Relaxed structures: Pm-3n Nb3Pt(100) on Pm-3n Nb3Au(100)

1 cell of Nb3Pt(100) on 1 of Nb3Au(100), with [010] along [010]; the film is strained by +0.9% and +0.9% in the plane and −0.5% along its normal. The learned potential PET-MAD placed the film on the substrate, for up to three pairs of terminations. DFT then relaxed up to 6 Å on each side of the interface, with the rest of the substrate held and the rest of the film rigid, and the same atoms of each slab alone.

The interface (5 Au, 30 Nb and 5 Pt atoms), relaxed in r2SCAN+rVV10:
40
Lattice="5.2034 0 0 0 5.2034 0 0 0 38.4" pbc="T T F"
Au 2.603 2.583 7.081
Nb 1.238 5.186 7.198
Nb 3.96 5.188 7.204
Nb 0.001 2.594 8.22
Nb 2.601 1.298 9.634
Nb 2.598 3.907 9.627
Au 0.001 5.194 9.702
Nb 5.201 2.594 10.883
Nb 1.301 0 12.234
Nb 3.902 0 12.234
Au 2.602 2.602 12.234
Nb 0.001 2.621 13.475
Au 5.201 0.028 14.823
Nb 2.599 3.934 14.797
Nb 2.598 1.329 14.852
Nb 5.2 2.636 16.118
Nb 1.293 0.06 17.433
Nb 3.909 0.059 17.428
Au 2.6 2.676 17.425
Nb 5.202 2.653 18.732
Pt 0.014 0.048 19.999
Nb 2.619 1.343 20.001
Nb 2.617 3.965 20.029
Nb 0.01 2.649 21.286
Nb 1.311 0.056 22.564
Nb 3.911 0.055 22.574
Pt 2.614 2.652 22.573
Nb 0.012 2.656 23.826
Pt 0.006 0.052 25.138
Nb 2.611 1.357 25.143
Nb 2.606 3.963 25.142
Nb 0.012 2.651 26.381
Nb 1.314 0.047 27.727
Nb 3.915 0.045 27.723
Pt 2.613 2.651 27.678
Nb 0.01 2.648 28.954
Nb 2.614 1.369 30.175
Nb 2.616 3.938 30.173
Pt 0.011 0.047 30.283
Nb 0.011 2.648 31.375

The strained slab of Pm-3n Nb3Pt(100) alone (15 Nb and 5 Pt atoms), relaxed in r2SCAN+rVV10:
20
Lattice="5.2034 0 0 0 5.2034 0 0 0 25.6" pbc="T T F"
Nb 2.61 1.371 7.138
Nb 2.611 3.968 7.139
Pt 0.008 0.066 7.278
Nb 0.009 2.668 8.149
Pt 2.61 2.668 9.598
Nb 1.326 0.067 9.662
Nb 3.892 0.066 9.662
Nb 0.009 2.667 10.824
Pt 0.009 0.063 12.171
Nb 2.614 1.368 12.176
Nb 2.609 3.974 12.175
Nb 0.015 2.663 13.414
Pt 2.616 2.663 14.711
Nb 1.317 0.058 14.76
Nb 3.918 0.057 14.756
Nb 0.013 2.659 15.987
Nb 2.617 1.381 17.208
Nb 2.619 3.95 17.206
Pt 0.014 0.058 17.316
Nb 0.014 2.659 18.408

The interface (5 Au, 30 Nb and 5 Pt atoms), relaxed in r2SCAN+rVV10:
40
Lattice="5.2034 0 0 0 5.2034 0 0 0 38.4" pbc="T T F"
Nb 5.193 2.581 7.119
Au 0.007 5.185 8.156
Nb 2.603 1.326 8.339
Nb 2.607 3.86 8.334
Nb 0.004 2.588 9.543
Nb 1.302 5.195 10.825
Nb 3.904 5.197 10.822
Au 2.605 2.594 10.887
Nb 0 2.602 12.157
Au 0 0 13.458
Nb 2.602 1.301 13.458
Nb 2.602 3.902 13.458
Nb 5.197 2.601 14.758
Nb 3.891 0.002 16.036
Nb 1.296 0.002 16.051
Au 2.593 2.607 16.062
Nb 5.194 2.599 17.346
Nb 2.586 1.307 18.652
Nb 2.586 3.886 18.671
Au 5.183 5.198 18.661
Nb 5.191 2.593 19.987
Pt 2.592 2.585 21.231
Nb 1.297 5.194 21.248
Nb 3.883 5.193 21.256
Nb 5.194 2.592 22.53
Nb 2.591 1.29 23.799
Nb 2.589 3.898 23.789
Pt 5.193 5.198 23.821
Nb 5.192 2.598 25.126
Pt 2.589 2.594 26.369
Nb 1.292 5.196 26.364
Nb 3.89 5.189 26.365
Nb 5.189 2.593 27.707
Nb 2.586 1.292 28.877
Nb 2.584 3.903 28.884
Pt 5.189 5.2 28.878
Nb 5.182 2.602 30.358
Pt 2.573 2.561 31.285
Nb 1.275 5.181 31.349
Nb 3.921 5.172 31.339

The strained slab of Pm-3n Nb3Pt(100) alone (15 Nb and 5 Pt atoms), relaxed in r2SCAN+rVV10:
20
Lattice="5.2034 0 0 0 5.2034 0 0 0 25.6" pbc="T T F"
Nb 0.023 2.586 7.157
Pt 2.607 2.587 8.193
Nb 1.247 5.189 8.341
Nb 3.917 5.188 8.339
Nb 5.2 2.588 9.595
Nb 2.587 1.277 10.812
Nb 2.586 3.899 10.81
Pt 5.185 5.19 10.905
Nb 5.188 2.585 12.183
Pt 2.584 2.589 13.414
Nb 1.286 5.191 13.409
Nb 3.885 5.184 13.409
Nb 5.184 2.588 14.751
Nb 2.581 1.287 15.922
Nb 2.579 3.897 15.929
Pt 5.184 5.194 15.923
Nb 5.177 2.597 17.403
Pt 2.567 2.556 18.33
Nb 1.27 5.175 18.394
Nb 3.916 5.167 18.384

The interface (5 Au, 30 Nb and 5 Pt atoms), relaxed in r2SCAN+rVV10:
40
Lattice="5.2034 0 0 0 5.2034 0 0 0 38.4" pbc="T T F"
Nb 5.193 2.581 6.772
Au 0.007 5.185 7.809
Nb 2.603 1.326 7.992
Nb 2.607 3.86 7.987
Nb 0.004 2.588 9.196
Au 2.605 2.594 10.54
Nb 1.302 5.195 10.477
Nb 3.904 5.197 10.475
Nb 0 2.602 11.81
Au 0 0 13.111
Nb 2.602 1.301 13.111
Nb 2.602 3.902 13.111
Nb 5.183 2.601 14.438
Au 2.591 2.6 15.661
Nb 1.293 5.202 15.742
Nb 3.884 5.202 15.691
Nb 5.197 2.601 17.021
Nb 2.542 1.321 18.245
Nb 2.542 3.881 18.245
Au 5.065 5.202 18.301
Nb 5.129 2.6 19.953
Pt 1.421 5.202 20.489
Nb 2.548 2.6 20.661
Nb 4.046 5.202 21.294
Nb 1.335 1.287 22.901
Pt 4.038 2.6 22.889
Nb 1.334 3.913 22.901
Nb 3.97 5.202 24.028
Nb 0.083 2.597 25.419
Nb 2.681 2.602 25.42
Pt 1.376 5.2 25.415
Nb 3.975 0.003 26.659
Nb 1.371 1.304 28.004
Pt 3.975 2.603 27.956
Nb 1.369 3.906 28
Nb 3.971 0.001 29.231
Nb 0.059 2.607 30.451
Nb 2.693 2.605 30.452
Pt 1.371 0.002 30.56
Nb 3.971 0.002 31.652
